Relaxed structures: Rb2Cu2HfTe4

In Rb2Cu2HfTe4, a fraction x of the Cu atoms was replaced by Ag. Every composition used one cell of 9 atoms with 2 of these sites, and the atoms and the lattice relaxed.

Rb2Cu2HfTe4 (C222), relaxed in PBEsol (VASP):
{"group": "C222", "cell": {"a": 6.119, "b": 14.66, "c": 6.118}, "sites": [["Cu", "2a", 0, 0, 0], ["Cu", "2c", 0, 0.5, 0.5], ["Hf", "2b", 0, 0.5, 0], ["Rb", "4k", 0.25, 0.25, 0.2454], ["Te", "8l", 0.2404, 0.1024, 0.7403]]}

Rb2CuAgHfTe4 (C222), relaxed in PBEsol (VASP):
{"group": "C222", "cell": {"a": 6.359, "b": 14.671, "c": 6.172}, "sites": [["Ag", "2a", 0, 0, 0], ["Cu", "2c", 0, 0.5, 0.5], ["Hf", "2b", 0, 0.5, 0], ["Rb", "4k", 0.25, 0.25, 0.2428], ["Te", "8l", 0.2396, 0.3941, 0.7363]]}

Rb2Ag2HfTe4 (C222), relaxed in PBEsol (VASP):
{"group": "C222", "cell": {"a": 6.415, "b": 14.666, "c": 6.407}, "sites": [["Ag", "2a", 0, 0, 0], ["Ag", "2c", 0, 0.5, 0.5], ["Hf", "2b", 0, 0.5, 0], ["Rb", "4k", 0.25, 0.25, 0.254], ["Te", "8l", 0.243, 0.3898, 0.7575]]}
